Relaxed structures from a DFT study of these cases:
- an O vacancy near the interface of amorphous HfO2 on amorphous InGaZn4O7
- an O vacancy with added N near the interface of amorphous HfO2 on amorphous InGaZn4O7

They can include metastable forms and reference structures, such as a clean host or a free molecule. Learned potentials proposed many of the starting structures, and made any amorphous part.

A periodic cell (Ga11Hf40In11NO156Zn44, charge +1), relaxed in r2SCAN:
263
Lattice="11 0 0 0 11 0 0 0 26.5684" pbc="T T T"
O 4.415 8.616 0.139
O 10.963 7.106 0.58
O 2.962 6.486 0.658
In 1.421 2.53 0.856
O 6.732 8.948 0.938
N 9.698 9.46 0.907
Zn 0.084 10.775 1.003
Zn 7.335 7.099 1.121
O 6.164 5.543 1.324
O 1.889 10.005 1.303
Zn 5.913 1.791 1.441
Zn 2.855 8.377 1.427
O 1.294 4.496 1.48
O 5.171 10.976 1.509
In 7.993 10.489 1.656
O 10.834 1.588 2.025
Zn 4.415 6.019 1.981
Zn 3.312 0.086 2.106
Zn 10.142 7.938 2.184
O 7.761 1.444 2.343
O 2.603 1.862 2.473
Zn 5.486 9.167 2.544
O 5.369 3.245 2.57
O 8.877 4.128 2.687
Zn 6.904 4.357 2.711
Ga 9.274 2.361 2.783
O 8.4 7.258 2.785
O 4.202 7.807 2.87
Zn 1.443 5.196 3.223
O 3.432 5.426 3.614
O 0.079 6.539 3.623
O 7.008 9.955 3.601
Zn 0.961 1.853 3.713
In 3.706 3.224 3.736
O 10.236 9.177 3.922
O 3.975 10.574 3.964
In 9.017 5.719 4.13
Zn 5.763 0.267 4.382
O 1.691 3.541 4.434
O 9.943 1.88 4.522
Zn 8.19 8.736 4.522
O 7.064 4.89 4.626
Ga 3.597 7.048 4.614
O 2.171 8.367 4.558
Zn 10.14 10.95 4.73
Ga 0.39 7.959 4.773
O 5.004 2.074 5.027
O 1.262 0.307 5.082
Ga 2.734 10.043 5.152
Zn 6.352 3.368 5.487
O 8.257 7.202 5.675
O 5.041 7.397 5.701
Zn 1.041 4.7 5.923
O 10.041 4.977 5.857
Zn 9.554 3.081 6.109
Zn 6.506 6.151 6.106
O 8.875 10.375 6.092
O 2.375 6.111 6.254
O 5.997 10.86 6.375
Ga 1.172 1.366 6.634
O 0.079 7.94 6.575
O 7.76 2.427 6.724
Zn 5.355 8.996 6.745
Zn 4.666 1.318 6.771
Ga 7.682 0.509 6.929
O 0.455 3.014 6.923
O 5.337 4.514 6.879
O 3.296 9.512 6.866
In 9.454 6.584 7.335
O 2.841 1.145 7.39
Zn 10.203 9.577 7.379
Zn 3.698 5.311 7.482
Zn 1.98 7.673 7.552
O 0.066 0.332 7.69
O 7.617 5.538 7.969
O 6.345 8.354 8.343
In 6.573 3.667 8.422
O 5.225 2.029 8.502
Ga 2.667 10.476 8.455
O 7.702 0.28 8.741
Zn 0.639 3.896 8.722
O 10.684 5.58 8.73
O 9.399 8.398 8.75
O 3.481 6.916 8.84
O 1.44 9.119 8.809
O 2.602 4.163 8.88
Zn 3.31 2.373 9.21
Ga 0.232 0.94 9.434
Zn 4.635 8.368 9.448
Zn 5.748 0.555 9.619
In 6.737 6.472 9.613
O 4.194 10.264 9.584
O 2.037 0.79 9.82
O 10.672 2.611 9.815
In 7.711 9.356 9.798
O 5.342 4.906 10.024
In 10.953 8.954 10.314
Zn 8.272 1.367 10.423
O 7.368 3.132 10.404
In 3.285 5.525 10.446
O 10.102 10.888 10.378
Ga 10.287 5.927 10.468
O 8.434 6.131 10.879
O 6.05 8.012 10.856
O 4.073 2.107 11.038
O 0.555 7.118 11.061
O 6.906 10.997 11.089
Zn 5.575 3.367 11.361
O 8.943 8.876 11.5
In 3.326 10.996 11.519
Zn 8.418 4.278 11.638
O 10.42 4.563 11.726
Zn 10.773 2.638 11.775
O 1.585 9.803 11.915
O 2.291 4.6 12.075
O 3.714 6.9 12.092
Zn 2.069 7.965 12.173
Zn 9.42 10.637 12.244
O 9.085 1.609 12.289
Zn 2.747 2.676 12.401
Zn 8.304 7.395 12.549
Ga 5.169 7.958 12.576
O 4.711 9.752 12.583
Zn 6.386 10.786 12.939
O 1.02 1.833 12.977
Zn 0.57 5.453 13.07
O 5.146 4.019 13.163
O 6.549 7.03 13.416
O 3.706 0.949 13.456
O 8.185 4.112 13.564
Zn 3.492 5.135 13.604
Zn 1.05 10.878 13.69
O 6.543 1.619 13.78
O 1.392 7.124 13.775
Ga 8.274 2.28 13.861
O 9.553 6.672 13.88
O 10.215 9.982 13.876
Zn 6.485 5.09 13.978
Zn 10.749 8.132 14.322
O 7.165 9.59 14.279
O 2.959 3.216 14.397
O 10.941 4.278 14.639
Zn 4.08 10.27 14.592
Hf 4.812 2.242 14.677
O 4.52 8.217 14.716
O 2.186 9.734 14.879
Hf 1.144 2.702 14.992
O 9.318 1.531 15.179
Hf 9.287 5.266 15.341
O 3.119 5.764 15.429
Hf 2.581 7.72 15.416
Hf 8.744 10.333 15.366
Hf 6.51 7.846 15.524
O 0.984 0.867 15.612
O 7.268 5.897 15.613
O 4.766 0.687 16.012
O 5.121 3.77 16.034
O 8.469 8.35 16.112
O 8.21 3.765 16.238
O 0.646 7.954 16.153
O 7.535 0.467 16.541
O 10.245 10.009 16.626
O 1.851 3.315 16.821
Hf 1.31 10.275 16.864
O 5.378 6.559 17.018
O 5.873 9.097 17.01
Hf 3.405 4.636 17.108
O 9.822 6.026 17.13
Hf 8.742 2.065 17.217
O 2.902 8.766 17.19
Hf 6.61 4.713 17.376
Hf 10.091 8.035 17.455
Hf 5.846 0.061 17.66
O 1.95 0.685 18.094
O 10.263 3.51 18.071
Hf 4.469 7.917 18.192
O 10.156 1.029 18.307
O 7.25 2.849 18.327
O 2.976 6.212 18.319
Hf 0.918 2.296 18.525
O 4.894 4.253 18.501
O 0.328 9.383 18.646
O 7.693 5.809 18.757
O 8.757 8.646 18.927
O 7.497 0.262 19.006
O 4.73 9.869 18.972
O 5.096 1.477 19.215
O 2.319 3.777 19.248
Hf 9.576 5.094 19.191
O 0.296 6.829 19.343
Hf 9.365 10.589 19.568
O 5.636 7.399 19.831
Hf 4.192 3.211 20.087
Hf 1.859 5.659 20.085
Hf 7.21 1.965 20.296
Hf 7.664 7.651 20.288
O 8.649 3.616 20.383
Hf 1.068 8.746 20.368
O 0.632 1.973 20.531
O 2.764 7.56 20.615
O 2.398 10.285 20.585
Hf 4.36 10.95 20.567
O 10.951 4.653 20.75
O 8.978 1.1 20.854
O 8.985 6.377 20.959
O 5.906 3.385 21.117
O 10.882 10.32 21.062
O 3.338 1.647 21.201
O 3.604 5.007 21.19
O 8.351 9.496 21.298
O 6.172 0.498 21.436
Hf 10.01 2.716 21.573
Hf 4.697 7.351 21.664
Hf 1.587 0.693 21.853
O 4.723 9.416 21.897
O 10.965 7.969 22.076
O 6.718 7.95 22.157
O 1.42 5.93 22.32
Hf 10.248 5.875 22.469
O 7.887 2.518 22.701
O 5.765 5.856 22.655
Hf 6.621 10.004 22.694
Hf 9.898 9.841 22.855
O 10.844 1.141 22.96
O 1.773 3.258 22.979
Hf 6.55 4.037 22.966
O 1.641 9.72 23.044
Hf 2.992 4.692 23.141
O 10.333 3.916 23.211
O 3.576 7.246 23.365
O 8.301 5.444 23.475
Hf 1.548 7.706 23.472
O 4.643 3.469 23.64
O 8.296 10.861 23.575
O 2.352 0.987 23.815
O 8.841 8.237 23.789
Hf 7.12 7.054 24.098
O 5.749 0.594 24.25
Hf 0.57 2.458 24.484
O 10.99 6.7 24.5
O 6.069 8.872 24.505
Hf 7.759 1.471 24.664
O 10.79 9.646 24.747
Hf 4.058 1.879 24.853
Zn 9.149 4.109 24.884
O 2.493 5.645 24.881
O 7.187 3.551 24.991
O 9.546 2.117 25.125
Hf 1.847 10.417 25.06
O 5.611 6.095 25.266
O 2.173 8.392 25.295
Hf 3.927 7.144 25.474
O 2.421 2.885 25.621
O 0.015 4.088 25.748
Hf 9.843 8.076 25.666
O 3.69 0.021 25.761
O 8.176 6.977 25.925
Hf 5.583 10.187 26.046
O 0.796 0.893 26.052
O 7.319 0.352 26.334
Zn 5.926 4.396 26.279
O 5.154 2.591 26.378
Hf 1.106 5.645 26.403

A periodic cell (Ga11Hf40In11NO156Zn44, charge +2, net moment 1 μB), relaxed in r2SCAN:
263
Lattice="11 0 0 0 11 0 0 0 26.5684" pbc="T T T"
O 4.481 8.613 0.17
O 2.979 6.484 0.639
O 10.981 7.115 0.579
In 1.464 2.527 0.848
O 6.646 8.859 0.898
N 9.626 9.518 0.893
Zn 7.343 7.034 1.117
Zn 0.091 10.79 1.066
O 6.162 5.51 1.318
O 1.89 9.976 1.285
Zn 5.857 1.815 1.463
O 1.323 4.491 1.467
Zn 2.848 8.348 1.452
O 5.216 10.962 1.497
In 7.891 10.52 1.649
O 10.843 1.596 2.028
Zn 4.418 5.979 1.993
Zn 3.33 0.07 2.066
Zn 10.184 7.855 2.201
O 7.74 1.474 2.338
O 2.618 1.84 2.467
O 5.348 3.264 2.591
Zn 5.429 9.173 2.61
O 8.886 4.13 2.685
Zn 6.91 4.334 2.714
Ga 9.274 2.361 2.783
O 8.417 7.262 2.756
O 4.187 7.771 2.87
Zn 1.441 5.174 3.223
O 3.423 5.408 3.621
O 0.089 6.524 3.633
O 7.002 9.944 3.582
Zn 0.962 1.841 3.708
In 3.697 3.211 3.758
O 10.255 9.172 3.879
O 4.002 10.534 3.934
In 9.012 5.713 4.134
Zn 5.771 0.278 4.387
O 1.683 3.525 4.433
O 9.94 1.869 4.519
Zn 8.208 8.742 4.513
O 7.068 4.883 4.627
Ga 3.582 7.021 4.633
O 2.174 8.361 4.557
Zn 10.153 10.939 4.715
Ga 0.393 7.961 4.771
O 5.001 2.059 5.037
O 1.281 0.302 5.077
Ga 2.751 10.035 5.139
Zn 6.35 3.362 5.485
O 8.268 7.204 5.66
O 5.044 7.392 5.692
Zn 1.04 4.694 5.923
O 10.044 4.97 5.858
Zn 9.558 3.073 6.105
Zn 6.508 6.147 6.099
O 8.88 10.363 6.073
O 2.383 6.107 6.25
O 6.01 10.85 6.366
Ga 1.178 1.359 6.633
O 0.081 7.941 6.571
O 7.763 2.418 6.72
Zn 5.363 8.987 6.738
Zn 4.675 1.302 6.783
Ga 7.694 0.5 6.923
O 0.459 3.007 6.924
O 5.338 4.505 6.878
O 3.309 9.52 6.859
In 9.459 6.579 7.325
O 2.845 1.147 7.397
Zn 10.2 9.575 7.373
Zn 3.702 5.303 7.488
Zn 1.982 7.668 7.553
O 0.07 0.324 7.689
O 7.621 5.533 7.954
O 6.353 8.353 8.34
In 6.582 3.659 8.414
O 5.233 2.024 8.506
Ga 2.674 10.475 8.454
O 7.714 0.274 8.737
Zn 0.642 3.894 8.719
O 10.696 5.586 8.723
O 3.489 6.915 8.84
O 9.406 8.399 8.756
O 1.456 9.112 8.814
O 2.605 4.166 8.885
Zn 3.314 2.373 9.205
Ga 0.237 0.938 9.432
Zn 4.639 8.373 9.437
Zn 5.759 0.551 9.618
In 6.733 6.473 9.588
O 4.201 10.264 9.588
O 2.041 0.784 9.824
O 10.681 2.61 9.819
In 7.722 9.357 9.803
O 5.346 4.911 10.026
In 10.959 8.957 10.307
Zn 8.287 1.363 10.417
O 7.37 3.126 10.4
In 3.291 5.528 10.449
O 10.112 10.892 10.39
Ga 10.29 5.929 10.457
O 8.433 6.136 10.859
O 6.061 8.012 10.85
O 4.067 2.12 11.036
O 0.552 7.121 11.07
O 6.917 10.996 11.09
Zn 5.574 3.37 11.355
In 3.329 0.006 11.519
O 8.957 8.892 11.522
Zn 8.421 4.278 11.615
O 10.418 4.566 11.718
Zn 10.784 2.642 11.777
O 1.584 9.814 11.934
O 2.286 4.616 12.084
O 3.709 6.91 12.108
Zn 2.061 7.97 12.173
O 9.095 1.612 12.288
Zn 9.444 10.645 12.266
Zn 2.75 2.689 12.402
Zn 8.29 7.387 12.511
Ga 5.172 7.97 12.553
O 4.714 9.76 12.593
Zn 6.38 10.804 12.933
O 1.022 1.832 12.999
Zn 0.579 5.47 13.048
O 5.142 4.035 13.161
O 6.549 7.063 13.422
O 3.72 0.977 13.451
O 8.175 4.121 13.55
Zn 3.485 5.148 13.618
Zn 1.061 10.889 13.693
O 6.538 1.631 13.771
Ga 8.267 2.284 13.841
O 9.544 6.668 13.839
O 1.363 7.158 13.792
O 10.21 10.021 13.948
Zn 6.474 5.117 13.965
Zn 10.693 8.143 14.303
O 7.146 9.628 14.325
O 2.958 3.239 14.406
O 10.945 4.275 14.616
Zn 4.104 10.306 14.596
Hf 4.811 2.266 14.672
O 4.525 8.235 14.743
O 2.21 9.803 14.895
Hf 1.146 2.71 14.992
O 9.299 1.539 15.174
Hf 9.274 5.254 15.273
O 3.095 5.81 15.442
Hf 2.592 7.776 15.382
Hf 8.715 10.343 15.398
Hf 6.531 7.869 15.527
O 7.273 5.92 15.605
O 0.953 0.901 15.689
O 4.762 0.713 16.019
O 5.12 3.805 16.032
O 0.586 8.15 16.125
O 8.559 8.37 16.101
O 8.195 3.767 16.215
O 7.505 0.495 16.539
O 1.863 3.35 16.823
O 10.165 10.156 16.874
Hf 1.328 10.28 16.888
O 5.377 6.563 17.013
O 5.904 9.101 17.032
Hf 3.412 4.686 17.113
O 9.847 5.959 17.068
Hf 8.721 2.086 17.183
O 2.907 8.761 17.168
Hf 6.608 4.734 17.361
Hf 10.171 7.918 17.543
Hf 5.822 0.077 17.668
O 2.011 0.658 18.139
O 10.235 3.378 18.119
O 10.197 0.916 18.218
Hf 4.474 7.927 18.184
O 7.263 2.874 18.326
O 2.977 6.241 18.361
Hf 1.001 2.296 18.498
O 4.904 4.287 18.499
O 7.713 5.841 18.736
O 0.468 9.243 18.661
O 8.778 8.597 18.916
O 7.48 0.252 18.999
O 4.691 9.887 18.971
O 5.112 1.498 19.216
O 2.322 3.792 19.242
Hf 9.577 5.073 19.194
O 0.186 6.66 19.197
Hf 9.298 10.53 19.593
O 5.615 7.389 19.827
Hf 4.211 3.244 20.088
Hf 1.819 5.659 20.096
Hf 7.209 1.989 20.296
Hf 7.656 7.611 20.265
O 8.633 3.649 20.412
O 0.628 1.984 20.489
Hf 1.125 8.852 20.46
Hf 4.383 10.981 20.581
O 2.711 7.549 20.687
O 2.418 10.349 20.683
O 9.004 1.147 20.755
O 10.943 4.639 20.767
O 8.981 6.359 20.949
O 5.915 3.41 21.114
O 10.85 10.351 21.054
O 3.368 1.692 21.2
O 3.57 4.983 21.214
O 8.349 9.497 21.267
O 6.194 0.506 21.432
Hf 10.016 2.74 21.57
Hf 4.703 7.338 21.677
Hf 1.594 0.802 21.885
O 4.747 9.414 21.873
O 10.978 7.929 22.047
O 6.735 7.936 22.143
O 1.406 5.88 22.342
Hf 10.212 5.875 22.489
O 7.88 2.498 22.677
O 5.762 5.855 22.664
Hf 6.648 9.989 22.669
O 1.718 3.133 22.897
Hf 9.965 9.828 22.894
O 10.821 1.152 22.957
Hf 6.555 4.034 22.982
Hf 2.918 4.589 23.134
O 1.462 9.704 23.064
O 10.311 3.921 23.228
O 3.601 7.3 23.378
O 8.286 5.45 23.463
Hf 1.573 7.665 23.464
O 8.321 10.845 23.544
O 4.621 3.454 23.624
O 2.375 0.926 23.829
O 8.884 8.207 23.769
Hf 7.122 7.049 24.086
O 5.738 0.597 24.242
Hf 0.506 2.457 24.511
O 0.011 6.707 24.507
O 6.089 8.883 24.486
Hf 7.78 1.467 24.633
O 2.495 5.656 24.844
Hf 4.053 1.878 24.856
Zn 9.126 4.125 24.924
O 10.731 9.696 24.864
O 7.171 3.532 24.977
O 9.541 2.086 25.146
Hf 1.819 10.411 25.091
O 5.622 6.094 25.265
O 2.21 8.401 25.288
Hf 3.943 7.123 25.46
O 2.382 2.929 25.551
Hf 9.845 8.046 25.659
O 3.679 0.018 25.789
O 10.982 4.112 25.753
O 8.178 6.967 25.92
Hf 5.579 10.231 25.992
O 0.808 0.906 26.085
O 7.317 0.323 26.305
Zn 5.913 4.362 26.276
O 5.082 2.582 26.397
Hf 1.116 5.639 26.394

A periodic cell (Ga11Hf40In11NO156Zn44, charge +3), relaxed in r2SCAN:
263
Lattice="11 0 0 0 11 0 0 0 26.5684" pbc="T T T"
O 4.43 8.61 0.135
O 10.964 7.109 0.584
O 2.965 6.486 0.656
In 1.414 2.541 0.86
N 9.695 9.457 0.928
O 6.718 8.936 0.958
Zn 0.078 10.785 1.018
Zn 7.331 7.091 1.123
O 1.9 10.009 1.232
O 6.161 5.537 1.323
Zn 2.864 8.378 1.424
Zn 5.919 1.789 1.452
O 1.296 4.503 1.481
O 5.179 10.976 1.501
In 7.98 10.477 1.685
O 10.826 1.589 2.028
Zn 4.413 6.021 1.988
Zn 3.311 0.092 2.082
Zn 10.153 7.921 2.195
O 7.752 1.444 2.341
O 2.601 1.861 2.468
O 5.363 3.251 2.559
Zn 5.47 9.175 2.58
O 8.862 4.13 2.694
Zn 6.897 4.36 2.721
Ga 9.265 2.363 2.79
O 8.405 7.252 2.763
O 4.191 7.804 2.868
Zn 1.438 5.203 3.225
O 3.432 5.423 3.614
O 0.071 6.553 3.609
O 7.003 9.959 3.616
Zn 0.955 1.861 3.712
In 3.696 3.228 3.737
O 10.232 9.183 3.917
O 3.979 10.563 3.939
In 9.009 5.731 4.131
Zn 5.755 0.28 4.388
O 1.682 3.549 4.427
O 9.938 1.882 4.524
O 7.051 4.892 4.625
Ga 3.586 7.042 4.628
O 2.168 8.372 4.55
Zn 8.192 8.796 4.605
Zn 10.156 10.956 4.736
Ga 0.39 7.966 4.772
O 4.998 2.082 5.022
O 1.266 0.313 5.075
Ga 2.738 10.047 5.141
Zn 6.356 3.363 5.499
O 8.243 7.202 5.672
O 5.042 7.402 5.698
Zn 1.037 4.705 5.923
O 10.037 4.987 5.85
Zn 9.555 3.088 6.11
Zn 6.497 6.151 6.114
O 8.868 10.359 6.08
O 2.378 6.119 6.245
O 5.994 10.868 6.375
Ga 1.171 1.376 6.628
O 0.071 7.938 6.569
O 7.758 2.429 6.719
Zn 5.351 9 6.745
Zn 4.663 1.327 6.773
Ga 7.683 0.512 6.922
O 0.454 3.024 6.92
O 5.336 4.52 6.877
O 3.301 9.522 6.855
In 9.449 6.584 7.338
O 2.838 1.153 7.384
Zn 10.218 9.579 7.384
Zn 3.691 5.311 7.486
Zn 1.973 7.672 7.553
O 0.049 0.346 7.674
O 7.605 5.546 7.965
O 6.344 8.358 8.345
In 6.57 3.674 8.43
Ga 2.667 10.481 8.44
O 5.214 2.039 8.51
O 7.704 0.285 8.734
Zn 0.633 3.898 8.723
O 10.681 5.584 8.728
O 9.399 8.4 8.746
O 3.471 6.921 8.838
O 1.43 9.13 8.789
O 2.599 4.167 8.881
Zn 3.301 2.377 9.21
Ga 0.224 0.942 9.422
Zn 4.63 8.371 9.438
Zn 5.755 0.549 9.597
In 6.731 6.479 9.616
O 4.191 10.268 9.578
O 2.032 0.793 9.809
O 10.665 2.611 9.814
In 7.718 9.361 9.793
O 5.338 4.912 10.027
In 10.953 8.951 10.306
Zn 8.276 1.373 10.417
O 7.363 3.134 10.407
In 3.28 5.53 10.445
O 10.103 10.884 10.371
Ga 10.286 5.929 10.466
O 8.43 6.136 10.877
O 6.035 8.024 10.86
O 4.058 2.112 11.053
O 0.56 7.119 11.055
O 6.904 10.998 11.076
Zn 5.574 3.372 11.363
O 8.943 8.88 11.504
In 3.314 10.996 11.494
Zn 8.419 4.281 11.634
O 10.421 4.564 11.723
Zn 10.774 2.638 11.771
O 1.586 9.805 11.918
O 2.295 4.595 12.079
O 3.708 6.899 12.108
Zn 2.059 7.962 12.174
Zn 9.434 10.639 12.24
O 9.086 1.605 12.284
Zn 2.749 2.677 12.412
Zn 8.298 7.395 12.542
Ga 5.165 7.962 12.573
O 4.716 9.774 12.594
Zn 6.415 10.789 12.925
O 1.018 1.838 12.984
Zn 0.57 5.447 13.067
O 5.149 4.02 13.168
O 6.541 7.039 13.423
O 3.67 0.938 13.463
O 8.188 4.114 13.564
Zn 3.501 5.148 13.597
Zn 1.054 10.884 13.687
O 6.538 1.62 13.77
Ga 8.273 2.28 13.849
O 1.381 7.122 13.778
O 9.545 6.67 13.873
O 10.217 9.992 13.886
Zn 6.491 5.096 13.972
Zn 10.734 8.133 14.301
O 7.16 9.595 14.284
O 2.969 3.206 14.389
O 10.947 4.276 14.641
Zn 4.088 10.265 14.564
Hf 4.825 2.255 14.688
O 4.512 8.241 14.716
O 2.194 9.743 14.874
Hf 1.144 2.702 14.997
O 9.314 1.532 15.173
Hf 9.289 5.263 15.329
O 3.123 5.769 15.428
Hf 2.573 7.723 15.408
Hf 8.739 10.342 15.364
Hf 6.522 7.848 15.523
O 0.977 0.868 15.625
O 7.271 5.9 15.614
O 4.765 0.67 15.986
O 5.127 3.764 16.041
O 0.63 7.999 16.138
O 8.48 8.351 16.107
O 8.214 3.769 16.239
O 7.525 0.478 16.533
O 10.223 10.034 16.662
O 1.865 3.316 16.819
Hf 1.308 10.271 16.867
O 5.372 6.554 17.01
O 5.879 9.093 17.012
Hf 3.411 4.65 17.117
O 9.833 6.015 17.126
Hf 8.74 2.066 17.202
O 2.894 8.759 17.184
Hf 6.615 4.721 17.375
Hf 10.092 8.022 17.46
Hf 5.84 0.057 17.654
O 1.959 0.673 18.104
O 10.263 3.492 18.085
Hf 4.469 7.919 18.184
O 10.163 1.021 18.305
O 7.251 2.849 18.319
O 2.975 6.218 18.333
Hf 0.936 2.293 18.527
O 4.9 4.259 18.505
O 0.334 9.367 18.646
O 7.701 5.823 18.761
O 8.758 8.634 18.927
O 7.494 0.248 18.995
O 4.717 9.871 18.968
O 5.1 1.477 19.212
Hf 9.585 5.098 19.198
O 2.322 3.778 19.251
O 0.283 6.807 19.337
Hf 9.358 10.57 19.568
O 5.629 7.393 19.826
Hf 4.194 3.212 20.086
Hf 1.856 5.657 20.092
Hf 7.203 1.963 20.267
Hf 7.661 7.627 20.273
O 8.644 3.618 20.382
Hf 1.068 8.749 20.372
O 0.63 1.97 20.529
O 2.75 7.553 20.645
O 2.4 10.279 20.622
Hf 4.363 10.949 20.569
O 8.976 1.111 20.829
O 10.948 4.646 20.761
O 8.979 6.363 20.974
O 5.912 3.372 21.118
O 10.877 10.319 21.061
O 3.34 1.648 21.198
O 3.609 5 21.2
O 8.356 9.498 21.299
O 6.18 0.498 21.431
Hf 10.009 2.719 21.574
Hf 4.701 7.346 21.66
Hf 1.585 0.705 21.861
O 4.734 9.409 21.894
O 6.729 7.939 22.147
O 10.978 7.953 22.069
O 1.422 5.908 22.33
Hf 10.25 5.881 22.477
O 7.917 2.515 22.717
O 5.797 5.85 22.652
Hf 6.645 9.992 22.67
Hf 9.929 9.827 22.868
O 10.838 1.143 22.967
O 1.768 3.224 22.97
Hf 6.546 4.02 22.957
Hf 2.983 4.673 23.142
O 1.562 9.725 23.076
O 10.347 3.913 23.22
O 3.593 7.234 23.368
O 8.314 5.42 23.504
Hf 1.569 7.692 23.465
O 4.644 3.462 23.636
O 8.313 10.845 23.575
O 2.364 0.966 23.825
O 8.873 8.204 23.771
Hf 7.127 7.054 24.093
O 5.763 0.609 24.258
Hf 0.571 2.454 24.493
O 0.011 6.705 24.505
O 6.098 8.875 24.497
Hf 7.763 1.437 24.671
Hf 4.062 1.868 24.846
O 10.763 9.67 24.803
Zn 9.141 4.089 24.868
O 2.503 5.633 24.88
O 7.179 3.523 24.995
O 9.544 2.135 25.143
Hf 1.844 10.411 25.097
O 5.623 6.086 25.262
O 2.188 8.385 25.287
Hf 3.934 7.128 25.475
O 2.431 2.88 25.62
O 0.024 4.087 25.747
Hf 9.848 8.061 25.665
O 3.704 0.02 25.764
O 8.165 6.993 25.928
Hf 5.595 10.18 26.042
O 0.789 0.905 26.063
O 7.341 0.322 26.338
Zn 5.933 4.399 26.278
O 5.176 2.596 26.384
Hf 1.113 5.647 26.404
